Relaxed structures: R-3m NaHoS2(10-14) on Aem2 Bi2TeO5(100)

3 cells of NaHoS2(10-14) on 2 of Bi2TeO5(100), with [12-3-1] along [011]; the film is strained by −1.3% and −2.6% in the plane and +1.2% along its normal. The learned potential PET-MAD placed the film on the substrate, for up to three pairs of terminations. DFT then relaxed up to 6 Å on each side of the interface, with the rest of the substrate held and the rest of the film rigid, and the same atoms of each slab alone.

The interface (32 Bi, 21 Ho, 21 Na, 80 O, 42 S and 16 Te atoms), relaxed in r2SCAN+rVV10:
212
Lattice="-2.7472 8.2197 0 -10.9889 0 0 0 0 56" pbc="T T F"
O -9.39 2.393 7.438
O -3.895 2.393 7.438
O -9.375 5.812 7.441
O -3.881 5.812 7.441
Bi -10.747 4.11 8.022
Bi -5.252 4.11 8.022
Te -8.016 1.324 8.135
Te -2.521 1.324 8.135
Te -8.012 6.899 8.133
Te -2.518 6.899 8.133
O -6.926 2.601 8.976
O -1.432 2.601 8.976
O -12.404 5.635 8.979
O -6.91 5.635 8.979
O -8.867 0.672 9.667
O -3.373 0.672 9.667
O -8.869 7.555 9.66
O -3.374 7.555 9.66
O -10.091 4.103 9.959
O -4.597 4.103 9.959
Bi -8.156 4.109 10.999
Bi -2.662 4.109 10.999
Bi -10.759 1.394 11.123
Bi -5.265 1.394 11.123
Bi -10.76 6.827 11.124
Bi -5.265 6.827 11.124
O -9.218 2.643 12.175
O -3.724 2.643 12.175
O -9.218 5.577 12.175
O -3.724 5.577 12.175
O -9.638 0 12.385
O -6.891 0 12.385
O -4.143 0 12.385
O -1.396 0 12.385
O -6.471 2.643 12.594
O -0.977 2.643 12.594
O -11.966 5.577 12.594
O -6.471 5.577 12.594
Bi -8.009 1.397 13.648
Bi -2.515 1.397 13.648
Bi -8.009 6.823 13.648
Bi -2.515 6.823 13.648
Bi -10.911 4.11 13.773
Bi -5.416 4.11 13.773
O -7.356 4.11 14.794
O -1.861 4.11 14.794
O -6.117 0.735 15.116
O -0.622 0.735 15.116
O -11.611 7.485 15.116
O -6.117 7.485 15.116
O -9.666 2.611 15.796
O -4.172 2.611 15.796
O -9.666 5.608 15.796
O -4.172 5.608 15.796
Te -10.711 1.31 16.641
Te -5.216 1.31 16.641
Te -10.711 6.91 16.641
Te -5.216 6.91 16.641
Bi -8.086 4.11 16.723
Bi -2.591 4.11 16.723
O -6.562 2.386 17.388
O -1.068 2.386 17.388
O -12.057 5.833 17.388
O -6.562 5.833 17.388
O -9.31 2.386 18.903
O -3.815 2.386 18.903
O -9.31 5.833 18.903
O -3.815 5.833 18.903
Bi -10.833 4.11 19.568
Bi -5.338 4.11 19.568
Te -7.964 1.31 19.65
Te -2.469 1.31 19.65
Te -7.964 6.91 19.65
Te -2.469 6.91 19.65
O -6.919 2.611 20.494
O -1.425 2.611 20.494
O -12.413 5.608 20.494
O -6.919 5.608 20.494
O -8.864 0.735 21.175
O -3.369 0.735 21.175
O -8.864 7.485 21.175
O -3.369 7.485 21.175
O -10.103 4.11 21.497
O -4.608 4.11 21.497
Bi -8.164 4.11 22.518
Bi -2.669 4.11 22.518
Bi -10.757 1.397 22.643
Bi -5.262 1.397 22.643
Bi -10.757 6.823 22.643
Bi -5.262 6.823 22.643
O -9.218 2.643 23.697
O -3.724 2.643 23.697
O -9.218 5.577 23.697
O -3.724 5.577 23.697
O -9.638 0 23.906
O -6.891 0 23.906
O -4.143 0 23.906
O -1.396 0 23.906
O -6.492 2.679 24.087
O -1.001 2.663 24.094
O -11.988 5.545 24.111
O -6.482 5.555 24.094
Bi -7.977 1.377 25.162
Bi -2.506 1.401 25.153
Bi -8 6.825 25.16
Bi -2.484 6.843 25.153
Bi -10.943 4.096 25.313
Bi -5.444 4.111 25.296
O -5.929 0.873 26.33
O -7.362 4.146 26.346
O -11.415 7.383 26.343
O -1.858 4.043 26.365
O -0.371 0.927 26.467
O -5.902 7.305 26.478
O -4.178 2.622 27.517
O -9.669 5.588 27.465
O -4.291 5.384 27.687
O -9.853 2.876 27.781
Te -5.306 1.235 28.074
Te -10.774 6.973 28.07
Te -10.641 1.218 28.164
Te -5.148 6.988 28.153
Bi -8.014 4.129 28.291
Bi -2.53 4.1 28.314
O -6.821 2.152 28.709
O -12.315 6.096 28.686
O -1.23 1.796 29.02
O -6.683 6.297 29.018
S -4.215 1.294 31.046
S -9.706 6.727 31.02
Na -7.03 1.389 31.111
Na -12.526 6.793 31.131
Ho -1.571 1.443 31.239
Ho -7.042 6.811 31.207
S -9.818 1.47 31.368
S -1.522 4.074 31.409
S -4.312 6.896 31.35
Na -4.338 4.046 31.5
S -7.17 4.125 31.496
Ho -9.894 4.158 31.592
S -1.518 1.331 34.022
S -7.016 6.828 33.988
Ho -9.823 1.349 34.144
Na -4.331 1.38 34.071
Na -9.811 6.913 34.108
Ho -4.33 6.885 34.113
S -7.132 1.446 34.244
S -9.791 4.093 34.167
Ho -7.07 4.143 34.177
Na -1.612 4.111 34.21
S -12.617 6.913 34.24
S -4.391 4.179 34.271
S -9.82 1.378 36.878
S -7.073 4.118 36.878
S -4.326 6.858 36.878
Ho -7.115 1.428 36.979
Na -1.621 1.43 36.98
Na -9.862 4.17 36.98
Ho -4.368 4.168 36.979
Ho -12.609 6.908 36.979
Na -7.115 6.91 36.98
S -4.408 1.481 37.08
S -1.661 4.221 37.08
S -9.903 6.961 37.08
S -7.109 1.414 39.711
S -4.362 4.154 39.711
S -12.604 6.894 39.711
Na -9.898 1.466 39.813
Ho -4.404 1.464 39.811
Na -7.151 4.206 39.813
Ho -1.657 4.204 39.811
Ho -9.898 6.944 39.811
Na -4.404 6.946 39.813
S -1.697 1.517 39.913
S -9.939 4.257 39.913
S -7.192 6.997 39.913
S -4.398 1.45 42.543
S -1.651 4.19 42.543
S -9.893 6.93 42.543
Na -7.187 1.502 42.645
Ho -1.693 1.5 42.644
Ho -9.934 4.24 42.644
Na -4.44 4.242 42.645
Na -12.682 6.982 42.645
Ho -7.187 6.98 42.644
S -9.975 1.553 42.746
S -7.228 4.293 42.746
S -4.481 7.033 42.746
S -1.68 1.496 45.399
S -9.922 4.236 45.399
S -7.174 6.976 45.399
Ho -9.977 1.547 45.511
Na -4.458 1.522 45.523
S -7.253 1.566 45.534
Ho -7.23 4.286 45.511
S -4.505 4.306 45.534
Na -1.711 4.262 45.523
S -12.747 7.046 45.534
Na -9.953 7.002 45.523
Ho -4.483 7.026 45.511
Ho -7.164 1.476 48.187
Ho -4.417 4.216 48.187
Ho -12.658 6.956 48.187
S -9.893 1.466 48.251
S -7.146 4.206 48.251
S -4.399 6.946 48.251
Na -1.752 1.564 48.352
Na -9.994 4.303 48.352
Na -7.247 7.043 48.352
S -4.543 1.601 48.511
S -1.796 4.341 48.511
S -10.038 7.081 48.511

The strained slab of R-3m NaHoS2(10-14) alone (21 Ho, 21 Na and 42 S atoms), relaxed in r2SCAN+rVV10:
84
Lattice="-2.7472 8.2197 0 -10.9889 0 0 0 0 30.72" pbc="T T F"
S -4.246 1.294 6.696
S -1.498 4.033 6.695
S -9.74 6.773 6.694
Na -7.05 1.347 6.826
Na -4.303 4.088 6.822
Na -12.545 6.827 6.821
S -9.904 1.449 6.947
S -7.157 4.189 6.947
S -4.41 6.929 6.946
Ho -1.637 1.427 7.025
Ho -9.878 4.167 7.024
Ho -7.131 6.907 7.024
S -1.551 1.343 9.647
S -9.793 4.083 9.647
S -7.045 6.823 9.647
Ho -9.822 1.368 9.676
Na -4.356 1.399 9.653
Ho -7.075 4.108 9.676
Na -1.61 4.139 9.655
Ho -4.328 6.848 9.676
Na -9.851 6.878 9.653
S -7.141 1.431 9.789
S -4.394 4.172 9.789
S -12.636 6.911 9.789
S -9.828 1.366 12.425
S -7.081 4.106 12.425
S -4.333 6.846 12.425
Ho -7.122 1.416 12.526
Na -1.628 1.418 12.527
Na -9.87 4.158 12.527
Ho -4.375 4.156 12.526
Ho -12.617 6.896 12.526
Na -7.122 6.898 12.527
S -4.416 1.469 12.627
S -1.669 4.209 12.627
S -9.91 6.949 12.627
S -7.117 1.402 15.258
S -4.37 4.142 15.258
S -12.611 6.882 15.258
Na -9.906 1.454 15.36
Ho -4.411 1.452 15.358
Na -7.159 4.194 15.36
Ho -1.664 4.192 15.358
Ho -9.906 6.932 15.358
Na -4.411 6.934 15.36
S -1.705 1.505 15.46
S -9.946 4.245 15.46
S -7.199 6.985 15.46
S -4.406 1.438 18.09
S -1.658 4.178 18.09
S -9.9 6.918 18.09
Na -7.195 1.49 18.192
Ho -1.7 1.488 18.191
Ho -9.942 4.228 18.191
Na -4.447 4.23 18.192
Na -12.689 6.97 18.192
Ho -7.195 6.968 18.191
S -9.982 1.541 18.293
S -7.235 4.281 18.293
S -4.488 7.021 18.293
S -1.687 1.484 20.946
S -9.929 4.224 20.946
S -7.182 6.964 20.946
Ho -9.985 1.534 21.058
Na -4.466 1.51 21.07
S -7.26 1.554 21.081
Na -1.719 4.25 21.07
Ho -7.238 4.274 21.058
S -4.513 4.293 21.081
S -12.755 7.033 21.081
Na -9.96 6.99 21.07
Ho -4.49 7.014 21.058
Ho -7.171 1.464 23.734
Ho -4.424 4.204 23.734
Ho -12.666 6.944 23.734
S -9.9 1.454 23.798
S -7.153 4.194 23.798
S -4.406 6.934 23.798
Na -1.759 1.551 23.899
Na -10.001 4.291 23.899
Na -7.254 7.031 23.899
S -4.551 1.589 24.058
S -1.804 4.329 24.058
S -10.045 7.069 24.058
